Relaxed structures from a DFT study of the fcc Ir(111) / 4 atomic planes of rock-salt TiN(001) / fcc Ir(111) junction

They can include metastable forms and reference structures, such as a clean host or a free molecule. Learned potentials proposed many of the starting structures, and made any amorphous part.

The stack (Ir150N44Ti44), relaxed in r2SCAN under constraints:
238
Lattice="9.6897 0 0 2.9572 10.4357 0 0 0 43" pbc="T T F"
Ir 4.089 0.236 6.5
Ir 6.696 0.888 6.5
Ir 9.303 1.54 6.5
Ir 2.221 2.192 6.5
Ir 4.828 2.844 6.5
Ir 7.435 3.497 6.5
Ir 10.043 4.149 6.5
Ir 2.96 4.801 6.5
Ir 5.568 5.453 6.5
Ir 8.175 6.106 6.5
Ir 10.782 6.758 6.5
Ir 3.7 7.41 6.5
Ir 6.307 8.062 6.5
Ir 8.914 8.715 6.5
Ir 11.521 9.367 6.5
Ir 4.439 10.019 6.5
Ir 8.19 0.449 8.727
Ir 1.107 1.102 8.727
Ir 3.715 1.754 8.727
Ir 6.322 2.406 8.727
Ir 8.929 3.058 8.727
Ir 1.847 3.71 8.727
Ir 4.454 4.363 8.727
Ir 7.061 5.015 8.727
Ir 9.669 5.667 8.727
Ir 2.586 6.319 8.727
Ir 5.193 6.972 8.727
Ir 7.801 7.624 8.727
Ir 10.408 8.276 8.727
Ir 3.325 8.928 8.727
Ir 5.933 9.581 8.727
Ir 8.54 10.233 8.727
Ir 2.605 0.656 10.941
Ir 5.219 1.311 10.913
Ir 7.83 1.966 10.902
Ir 10.429 2.632 10.906
Ir 3.328 3.291 10.914
Ir 5.932 3.937 10.924
Ir 8.545 4.574 10.92
Ir 11.161 5.233 10.93
Ir 4.083 5.885 10.941
Ir 6.693 6.535 10.942
Ir 10.031 9.786 10.943
Ir 9.685 0.002 10.954
Ir 9.296 7.185 10.96
Ir 11.903 7.836 10.97
Ir 4.814 8.489 10.965
Ir 7.418 9.14 10.955
Ir 6.719 0.892 13.101
Ir 9.313 1.53 13.068
Ir 2.224 2.172 13.063
Ir 4.821 2.824 13.057
Ir 7.413 3.457 13.093
Ir 4.126 0.22 13.192
Ir 10.025 4.11 13.172
Ir 2.957 4.781 13.189
Ir 5.584 5.448 13.204
Ir 8.184 6.063 13.165
Ir 10.774 6.714 13.195
Ir 3.709 7.377 13.219
Ir 6.339 8.049 13.204
Ir 8.942 8.72 13.197
Ir 11.541 9.328 13.241
Ir 4.467 9.975 13.215
Ir 5.83 0.1 15.381
Ir 8.387 4.018 15.388
Ir 1.452 4.861 15.396
Ir 4.18 5.709 15.396
Ir 6.981 6.634 15.387
Ir 10.159 8.033 15.391
Ir 3.268 8.892 15.404
Ir 6.012 9.709 15.395
Ir 9.076 1.137 15.479
Ir 2.26 2.037 15.512
Ir 5.117 2.926 15.482
Ti 7.105 2.051 17.205
Ti 6.142 4.87 17.238
Ti 9.073 5.884 17.23
Ti 1.27 0.194 17.285
Ti 4.171 1.114 17.271
Ti 10.04 2.991 17.274
Ti 3.245 3.924 17.275
Ti 2.288 6.817 17.262
Ti 5.175 7.756 17.275
Ti 8.089 8.686 17.252
Ti 11.029 9.695 17.271
N 6.116 0.177 17.397
N 8.093 3.949 17.386
N 11.015 4.913 17.406
N 4.208 5.844 17.398
N 7.123 6.797 17.373
N 10.038 7.765 17.38
N 3.26 8.716 17.414
N 6.151 9.648 17.415
N 9.035 1.123 17.515
N 2.262 2.056 17.548
N 5.181 2.995 17.507
N 4.195 1.104 19.441
N 7.103 2.061 19.415
Ti 5.176 2.988 19.446
N 10.012 3.018 19.437
N 3.235 3.963 19.426
Ti 8.089 3.951 19.404
N 6.153 4.908 19.384
Ti 10.99 4.92 19.422
Ti 4.218 5.87 19.413
N 9.062 5.861 19.372
N 2.281 6.81 19.401
Ti 7.137 6.81 19.392
N 5.191 7.753 19.401
Ti 10.04 7.766 19.41
N 8.103 8.699 19.394
N 11.012 9.652 19.426
N 1.28 0.16 19.454
Ti 6.124 0.156 19.45
Ti 9.031 1.122 19.485
Ti 2.251 2.056 19.492
Ti 3.248 8.708 19.451
Ti 6.165 9.642 19.46
Ti 3.233 3.99 21.536
N 8.085 3.953 21.541
Ti 6.16 4.919 21.495
N 4.213 5.867 21.543
Ti 9.067 5.855 21.505
Ti 2.279 6.816 21.542
N 7.127 6.809 21.529
Ti 5.195 7.762 21.526
Ti 8.114 8.696 21.533
Ti 1.267 0.16 21.588
N 6.122 0.16 21.582
Ti 4.183 1.099 21.567
N 9.032 1.109 21.608
Ti 7.104 2.048 21.555
N 2.254 2.064 21.596
N 5.172 3.007 21.557
Ti 10.008 3.019 21.57
N 10.994 4.911 21.566
N 10.042 7.755 21.562
N 3.259 8.706 21.594
Ti 11.013 9.638 21.569
N 6.169 9.653 21.587
N 6.153 4.911 23.434
N 3.232 3.976 23.485
N 9.07 5.849 23.459
N 1.278 0.169 23.612
N 4.195 1.123 23.586
N 7.081 2.058 23.579
N 10.001 3.027 23.601
N 2.29 6.799 23.581
N 5.213 7.758 23.566
N 8.1 8.687 23.569
N 11.01 9.637 23.602
Ti 6.108 0.149 23.71
Ti 9.015 1.084 23.733
Ti 2.268 2.102 23.72
Ti 5.165 3.045 23.704
Ti 8.064 3.976 23.712
Ti 4.242 5.856 23.71
Ti 7.139 6.779 23.704
Ti 10.029 7.716 23.741
Ti 6.177 9.647 23.721
Ti 10.991 4.918 23.779
Ti 3.266 8.719 23.753
Ir 3.275 3.986 25.509
Ir 6.154 4.895 25.47
Ir 9.004 5.781 25.495
Ir 1.397 0.435 25.597
Ir 4.203 1.301 25.586
Ir 6.947 2.122 25.592
Ir 9.714 2.946 25.607
Ir 2.576 6.863 25.59
Ir 5.344 7.71 25.584
Ir 8.073 8.553 25.581
Ir 10.871 9.471 25.594
Ir 2.787 1.742 27.745
Ir 7.275 0.461 27.778
Ir 9.878 1.133 27.789
Ir 5.404 2.389 27.77
Ir 8.019 3.069 27.794
Ir 4.229 6.959 27.809
Ir 6.85 7.63 27.791
Ir 9.477 8.297 27.778
Ir 12.077 8.912 27.819
Ir 4.978 9.562 27.79
Ir 7.602 10.226 27.765
Ir 10.613 3.741 27.882
Ir 3.518 4.38 27.917
Ir 6.119 5.021 27.92
Ir 8.717 5.673 27.922
Ir 11.308 6.306 27.891
Ir 3.15 0.248 30.013
Ir 5.751 0.901 30.019
Ir 8.354 1.553 30.029
Ir 1.278 2.198 30.041
Ir 3.889 2.851 30.03
Ir 6.499 3.505 30.043
Ir 7.977 8.733 30.041
Ir 10.587 9.383 30.042
Ir 3.501 10.032 30.024
Ir 9.113 4.16 30.069
Ir 2.035 4.814 30.082
Ir 4.634 5.48 30.078
Ir 7.223 6.139 30.068
Ir 9.826 6.785 30.058
Ir 2.75 7.423 30.062
Ir 5.366 8.08 30.052
Ir 8.738 0.036 32.256
Ir 1.655 0.688 32.256
Ir 4.262 1.341 32.256
Ir 6.87 1.993 32.256
Ir 9.477 2.645 32.256
Ir 2.394 3.297 32.256
Ir 5.002 3.949 32.256
Ir 7.609 4.602 32.256
Ir 10.216 5.254 32.256
Ir 3.134 5.906 32.256
Ir 5.741 6.558 32.256
Ir 8.348 7.211 32.256
Ir 10.955 7.863 32.256
Ir 3.873 8.515 32.256
Ir 6.48 9.167 32.256
Ir 9.087 9.819 32.256
Ir 7.244 0.474 34.483
Ir 9.851 1.127 34.483
Ir 2.769 1.779 34.483
Ir 5.376 2.431 34.483
Ir 7.983 3.083 34.483
Ir 10.59 3.736 34.483
Ir 3.508 4.388 34.483
Ir 6.115 5.04 34.483
Ir 8.722 5.692 34.483
Ir 11.33 6.345 34.483
Ir 4.247 6.997 34.483
Ir 6.854 7.649 34.483
Ir 9.462 8.301 34.483
Ir 12.069 8.953 34.483
Ir 4.986 9.606 34.483
Ir 7.594 10.258 34.483

The stack (Ir150N44Ti44), relaxed in r2SCAN under constraints:
238
Lattice="9.6897 0 0 2.9572 10.4357 0 0 0 43" pbc="T T F"
Ir 5.371 0.565 6.5
Ir 7.978 1.217 6.5
Ir 0.896 1.869 6.5
Ir 3.503 2.521 6.5
Ir 6.11 3.174 6.5
Ir 8.717 3.826 6.5
Ir 1.635 4.478 6.5
Ir 4.242 5.13 6.5
Ir 6.849 5.783 6.5
Ir 9.457 6.435 6.5
Ir 2.374 7.087 6.5
Ir 4.982 7.739 6.5
Ir 7.589 8.392 6.5
Ir 10.196 9.044 6.5
Ir 3.114 9.696 6.5
Ir 5.721 10.348 6.5
Ir 6.865 0.126 8.727
Ir 9.472 0.779 8.727
Ir 2.389 1.431 8.727
Ir 4.997 2.083 8.727
Ir 7.604 2.735 8.727
Ir 10.211 3.388 8.727
Ir 3.129 4.04 8.727
Ir 5.736 4.692 8.727
Ir 8.343 5.344 8.727
Ir 10.95 5.996 8.727
Ir 3.868 6.649 8.727
Ir 6.475 7.301 8.727
Ir 9.082 7.953 8.727
Ir 11.69 8.605 8.727
Ir 4.607 9.258 8.727
Ir 7.215 9.91 8.727
Ir 1.282 0.342 10.941
Ir 4.62 3.593 10.942
Ir 9.841 4.9 10.94
Ir 2.766 5.554 10.914
Ir 5.377 6.209 10.901
Ir 7.976 6.874 10.906
Ir 10.565 7.534 10.915
Ir 3.479 8.18 10.925
Ir 6.092 8.817 10.921
Ir 8.708 9.475 10.931
Ir 11.319 10.128 10.941
Ir 3.886 0.992 10.959
Ir 6.492 1.643 10.97
Ir 9.094 2.296 10.964
Ir 2.007 2.947 10.955
Ir 7.231 4.246 10.953
Ir 4.266 5.135 13.1
Ir 6.86 5.773 13.068
Ir 9.461 6.415 13.063
Ir 2.369 7.067 13.059
Ir 4.961 7.701 13.093
Ir 5.364 0.52 13.194
Ir 7.988 1.184 13.218
Ir 0.928 1.856 13.206
Ir 3.531 2.527 13.196
Ir 6.131 3.135 13.237
Ir 8.746 3.783 13.212
Ir 1.673 4.463 13.189
Ir 7.571 8.353 13.175
Ir 10.193 9.024 13.19
Ir 3.131 9.691 13.203
Ir 5.73 10.307 13.161
Ir 1.564 0.416 15.383
Ir 4.748 1.838 15.386
Ir 7.548 2.703 15.396
Ir 10.291 3.52 15.389
Ir 3.374 4.34 15.378
Ir 5.923 8.247 15.395
Ir 8.688 9.096 15.398
Ir 11.417 9.938 15.396
Ir 6.62 5.379 15.478
Ir 9.496 6.283 15.512
Ir 2.66 7.165 15.486
Ti 4.653 6.3 17.206
Ti 3.689 9.096 17.242
Ti 6.614 10.112 17.228
Ti 6.564 0.61 17.26
Ti 9.456 1.548 17.268
Ti 2.679 2.48 17.251
Ti 5.617 3.5 17.268
Ti 8.507 4.443 17.284
Ti 1.722 5.367 17.274
Ti 7.585 7.233 17.277
Ti 10.484 8.157 17.28
N 1.714 0.593 17.37
N 4.626 1.562 17.371
N 7.54 2.516 17.396
N 10.429 3.45 17.4
N 3.661 4.418 17.39
N 5.638 8.185 17.404
N 8.56 9.147 17.412
N 11.446 10.076 17.397
N 6.58 5.367 17.514
N 2.729 7.234 17.522
N 9.498 6.299 17.554
Ti 1.728 0.586 19.394
N 6.558 0.609 19.383
Ti 4.621 1.561 19.399
N 9.471 1.551 19.374
N 2.695 2.501 19.375
Ti 7.522 2.517 19.418
N 5.604 3.456 19.415
Ti 10.455 3.45 19.424
Ti 3.678 4.402 19.432
N 8.519 4.398 19.441
N 1.742 5.34 19.441
N 4.652 6.298 19.43
N 7.562 7.259 19.45
Ti 5.632 8.195 19.439
N 10.475 8.201 19.445
N 3.699 9.142 19.412
Ti 8.528 9.15 19.434
N 6.606 10.095 19.39
Ti 11.458 10.08 19.413
Ti 6.576 5.373 19.485
Ti 9.493 6.306 19.507
Ti 2.732 7.232 19.48
N 1.718 0.595 21.534
Ti 6.547 0.621 21.504
Ti 9.476 1.548 21.476
Ti 2.703 2.481 21.498
N 7.537 2.513 21.543
N 10.451 3.456 21.543
Ti 3.708 9.139 21.55
Ti 6.605 10.094 21.545
N 11.451 10.088 21.539
N 4.628 1.555 21.554
Ti 5.601 3.451 21.552
N 3.676 4.397 21.569
Ti 8.514 4.403 21.56
Ti 1.757 5.337 21.566
N 6.584 5.353 21.609
Ti 4.659 6.292 21.585
N 9.498 6.302 21.609
N 2.721 7.245 21.601
Ti 7.552 7.268 21.59
N 5.631 8.194 21.594
Ti 10.469 8.209 21.571
N 8.538 9.147 21.572
N 9.471 1.555 23.43
N 6.551 0.619 23.462
N 2.7 2.487 23.469
N 5.618 3.436 23.594
N 8.541 4.403 23.584
N 1.74 5.337 23.588
N 4.654 6.292 23.613
N 7.566 7.261 23.614
N 10.481 8.213 23.587
N 3.677 9.142 23.572
N 6.599 10.104 23.58
Ti 1.695 0.621 23.706
Ti 7.558 2.487 23.71
Ti 10.463 3.41 23.7
Ti 3.663 4.352 23.716
Ti 6.601 5.374 23.733
Ti 9.514 6.306 23.716
Ti 2.716 7.244 23.724
Ti 8.548 9.193 23.742
Ti 11.443 10.132 23.704
Ti 4.627 1.553 23.778
Ti 5.623 8.177 23.755
Ir 6.619 0.689 25.498
Ir 9.474 1.571 25.472
Ir 2.657 2.472 25.506
Ir 5.907 3.514 25.606
Ir 8.679 4.334 25.595
Ir 1.732 5.15 25.589
Ir 4.531 6.015 25.599
Ir 7.716 7.438 25.601
Ir 10.511 8.352 25.589
Ir 3.549 9.194 25.586
Ir 6.313 10.041 25.589
Ir 3.15 4.722 27.749
Ir 7.608 3.394 27.796
Ir 10.225 4.074 27.774
Ir 5.75 5.329 27.789
Ir 8.353 6.001 27.779
Ir 10.983 6.672 27.767
Ir 3.917 7.336 27.791
Ir 6.508 7.985 27.823
Ir 9.107 8.601 27.782
Ir 11.735 9.268 27.795
Ir 4.667 9.939 27.81
Ir 4.32 0.155 27.892
Ir 6.912 0.789 27.926
Ir 9.51 1.442 27.923
Ir 2.421 2.084 27.918
Ir 5.015 2.722 27.885
Ir 9.13 2.957 30.045
Ir 2.05 3.611 30.032
Ir 4.661 4.264 30.043
Ir 7.273 4.909 30.031
Ir 9.877 5.561 30.021
Ir 2.788 6.214 30.016
Ir 5.395 6.865 30.026
Ir 7.999 7.514 30.045
Ir 10.608 8.164 30.044
Ir 8.406 0.322 30.071
Ir 1.305 0.982 30.08
Ir 3.904 1.647 30.084
Ir 6.515 2.302 30.072
Ir 3.531 8.817 30.054
Ir 6.146 9.475 30.064
Ir 8.76 10.112 30.061
Ir 2.805 0.555 32.258
Ir 5.412 1.208 32.258
Ir 8.02 1.86 32.258
Ir 0.937 2.512 32.258
Ir 3.544 3.164 32.258
Ir 6.152 3.816 32.258
Ir 8.759 4.469 32.258
Ir 1.676 5.121 32.258
Ir 4.284 5.773 32.258
Ir 6.891 6.425 32.258
Ir 9.498 7.078 32.258
Ir 2.416 7.73 32.258
Ir 5.023 8.382 32.258
Ir 7.63 9.034 32.258
Ir 10.238 9.686 32.258
Ir 3.155 10.339 32.258
Ir 4.299 0.117 34.486
Ir 6.906 0.769 34.486
Ir 9.513 1.421 34.486
Ir 2.431 2.074 34.486
Ir 5.038 2.726 34.486
Ir 7.645 3.378 34.486
Ir 10.253 4.03 34.486
Ir 3.17 4.682 34.486
Ir 5.777 5.335 34.486
Ir 8.385 5.987 34.486
Ir 10.992 6.639 34.486
Ir 3.91 7.291 34.486
Ir 6.517 7.944 34.486
Ir 9.124 8.596 34.486
Ir 11.731 9.248 34.486
Ir 4.649 9.9 34.486

The stack (Ir150N44Ti44), relaxed in r2SCAN under constraints:
238
Lattice="9.6897 0 0 2.9572 10.4357 0 0 0 43" pbc="T T F"
Ir 5.402 0.566 6.5
Ir 8.01 1.218 6.5
Ir 0.927 1.871 6.5
Ir 3.534 2.523 6.5
Ir 6.142 3.175 6.5
Ir 8.749 3.827 6.5
Ir 1.667 4.479 6.5
Ir 4.274 5.132 6.5
Ir 6.881 5.784 6.5
Ir 9.488 6.436 6.5
Ir 2.406 7.088 6.5
Ir 5.013 7.741 6.5
Ir 7.62 8.393 6.5
Ir 10.228 9.045 6.5
Ir 3.145 9.697 6.5
Ir 5.752 10.35 6.5
Ir 6.896 0.128 8.727
Ir 9.503 0.78 8.727
Ir 2.421 1.432 8.727
Ir 5.028 2.084 8.727
Ir 7.635 2.737 8.727
Ir 10.243 3.389 8.727
Ir 3.16 4.041 8.727
Ir 5.768 4.693 8.727
Ir 8.375 5.345 8.727
Ir 10.982 5.998 8.727
Ir 3.9 6.65 8.727
Ir 6.507 7.302 8.727
Ir 9.114 7.954 8.727
Ir 11.721 8.607 8.727
Ir 4.639 9.259 8.727
Ir 7.246 9.911 8.727
Ir 2.044 2.942 10.943
Ir 7.265 4.248 10.94
Ir 9.88 4.903 10.915
Ir 2.801 5.558 10.901
Ir 5.4 6.225 10.904
Ir 7.988 6.884 10.914
Ir 10.591 7.529 10.924
Ir 3.515 8.167 10.92
Ir 6.131 8.825 10.931
Ir 8.743 9.477 10.942
Ir 11.353 10.127 10.943
Ir 1.309 0.341 10.961
Ir 3.916 0.993 10.97
Ir 6.517 1.645 10.965
Ir 9.121 2.297 10.954
Ir 4.655 3.594 10.954
Ir 1.69 4.486 13.105
Ir 4.285 5.125 13.065
Ir 6.883 5.766 13.06
Ir 9.481 6.417 13.059
Ir 2.382 7.05 13.091
Ir 5.41 0.536 13.218
Ir 8.04 1.206 13.204
Ir 0.953 1.878 13.195
Ir 3.553 2.488 13.238
Ir 6.17 3.133 13.214
Ir 8.785 3.813 13.191
Ir 4.994 7.702 13.171
Ir 7.615 8.374 13.191
Ir 10.241 9.041 13.205
Ir 3.153 9.653 13.172
Ir 5.743 10.308 13.194
Ir 2.147 1.174 15.395
Ir 4.962 2.048 15.402
Ir 7.71 2.868 15.397
Ir 10.477 3.696 15.383
Ir 3.341 7.636 15.385
Ir 6.101 8.472 15.395
Ir 8.832 9.313 15.399
Ir 11.642 10.239 15.395
Ir 4.008 4.724 15.471
Ir 6.903 5.638 15.508
Ir 9.756 6.532 15.485
Ti 2.051 5.66 17.204
Ti 10.784 8.481 17.239
Ti 4.023 9.494 17.234
Ti 6.865 0.913 17.274
Ti 9.769 1.84 17.255
Ti 3.019 2.843 17.266
Ti 5.917 3.786 17.278
Ti 8.814 4.717 17.271
Ti 4.994 6.601 17.264
Ti 7.894 7.533 17.273
Ti 6.935 10.42 17.264
N 2.031 0.929 17.391
N 4.947 1.877 17.413
N 7.838 2.81 17.418
N 10.754 3.775 17.394
N 3.045 7.553 17.383
N 5.969 8.516 17.404
N 8.855 9.447 17.407
N 11.765 10.398 17.392
N 3.986 4.722 17.494
N 6.907 5.659 17.539
N 9.823 6.601 17.512
Ti 2.025 0.93 19.434
N 6.876 0.916 19.412
N 9.788 1.867 19.404
N 3.007 2.82 19.416
Ti 1.067 3.755 19.429
N 5.921 3.76 19.441
Ti 3.984 4.714 19.443
N 8.835 4.703 19.443
N 2.055 5.663 19.401
N 4.965 6.621 19.409
Ti 3.029 7.578 19.403
N 7.883 7.566 19.427
Ti 5.946 8.533 19.419
N 10.796 8.511 19.41
N 4.013 9.463 19.386
Ti 8.876 9.462 19.434
N 6.923 10.409 19.4
Ti 11.776 10.404 19.433
Ti 4.936 1.865 19.454
Ti 7.853 2.798 19.46
Ti 6.91 5.648 19.473
Ti 9.818 6.605 19.45
Ti 6.886 0.909 21.55
Ti 2.991 2.814 21.55
Ti 2.05 5.671 21.533
Ti 4.958 6.627 21.51
N 3.032 7.573 21.541
Ti 7.884 7.561 21.54
N 5.946 8.516 21.542
Ti 4.014 9.478 21.523
Ti 6.932 10.411 21.529
N 2.035 0.924 21.572
N 4.945 1.867 21.584
Ti 9.781 1.872 21.551
N 7.854 2.813 21.598
Ti 5.922 3.743 21.564
N 1.072 3.765 21.574
N 3.984 4.71 21.556
Ti 8.838 4.697 21.581
N 6.902 5.655 21.574
N 9.813 6.613 21.583
Ti 10.801 8.521 21.555
N 8.861 9.456 21.567
N 11.769 10.409 21.58
N 4.96 6.617 23.445
N 2.044 5.675 23.472
N 7.882 7.553 23.488
N 6.879 0.912 23.593
N 9.793 1.878 23.591
N 3.013 2.828 23.577
N 5.899 3.759 23.58
N 8.823 4.723 23.601
N 10.803 8.5 23.59
N 4.03 9.466 23.566
N 6.921 10.399 23.57
Ti 8.831 0 23.729
Ti 2.046 0.927 23.71
Ti 4.933 1.856 23.72
Ti 7.845 2.782 23.75
Ti 1.083 3.795 23.745
Ti 3.974 4.743 23.71
Ti 6.874 5.675 23.718
Ti 3.053 7.559 23.713
Ti 5.95 8.49 23.705
Ti 8.848 9.432 23.718
Ti 9.816 6.616 23.779
Ir 2.111 5.744 25.498
Ir 4.964 6.638 25.475
Ir 7.856 7.55 25.511
Ir 6.763 0.664 25.589
Ir 9.917 2.036 25.589
Ir 3.037 2.963 25.584
Ir 5.769 3.804 25.588
Ir 8.527 4.641 25.598
Ir 11.082 8.58 25.6
Ir 4.16 9.408 25.587
Ir 6.907 10.227 25.581
Ir 8.318 9.788 27.745
Ir 0.873 0.634 27.779
Ir 3.503 1.304 27.765
Ir 6.127 1.968 27.789
Ir 8.718 2.622 27.812
Ir 1.63 3.234 27.778
Ir 4.256 3.901 27.792
Ir 6.876 4.573 27.812
Ir 3.086 8.462 27.792
Ir 5.701 9.143 27.769
Ir 10.917 10.397 27.787
Ir 9.489 5.225 27.891
Ir 2.39 5.858 27.924
Ir 4.987 6.51 27.923
Ir 7.586 7.151 27.917
Ir 10.181 7.79 27.879
Ir 2.397 0.194 30.018
Ir 4.998 0.847 30.013
Ir 7.605 1.499 30.022
Ir 10.208 2.148 30.04
Ir 3.128 2.798 30.041
Ir 4.606 8.027 30.043
Ir 7.216 8.681 30.029
Ir 9.827 9.333 30.039
Ir 12.44 9.978 30.029
Ir 5.74 3.45 30.052
Ir 8.355 4.108 30.063
Ir 10.969 4.746 30.059
Ir 3.883 5.391 30.069
Ir 6.471 6.05 30.079
Ir 9.07 6.717 30.082
Ir 11.681 7.372 30.068
Ir 6.493 0.407 32.255
Ir 9.1 1.06 32.255
Ir 2.018 1.712 32.255
Ir 4.625 2.364 32.255
Ir 7.232 3.016 32.255
Ir 9.839 3.668 32.255
Ir 2.757 4.321 32.255
Ir 5.364 4.973 32.255
Ir 7.971 5.625 32.255
Ir 10.579 6.277 32.255
Ir 3.496 6.93 32.255
Ir 6.103 7.582 32.255
Ir 8.711 8.234 32.255
Ir 11.318 8.886 32.255
Ir 4.236 9.539 32.255
Ir 6.843 10.191 32.255
Ir 0.904 0.621 34.483
Ir 3.511 1.273 34.483
Ir 6.119 1.926 34.483
Ir 8.726 2.578 34.483
Ir 1.643 3.23 34.483
Ir 4.251 3.882 34.483
Ir 6.858 4.534 34.483
Ir 9.465 5.187 34.483
Ir 2.383 5.839 34.483
Ir 4.99 6.491 34.483
Ir 7.597 7.143 34.483
Ir 10.204 7.796 34.483
Ir 3.122 8.448 34.483
Ir 5.729 9.1 34.483
Ir 8.337 9.752 34.483
Ir 10.944 10.405 34.483
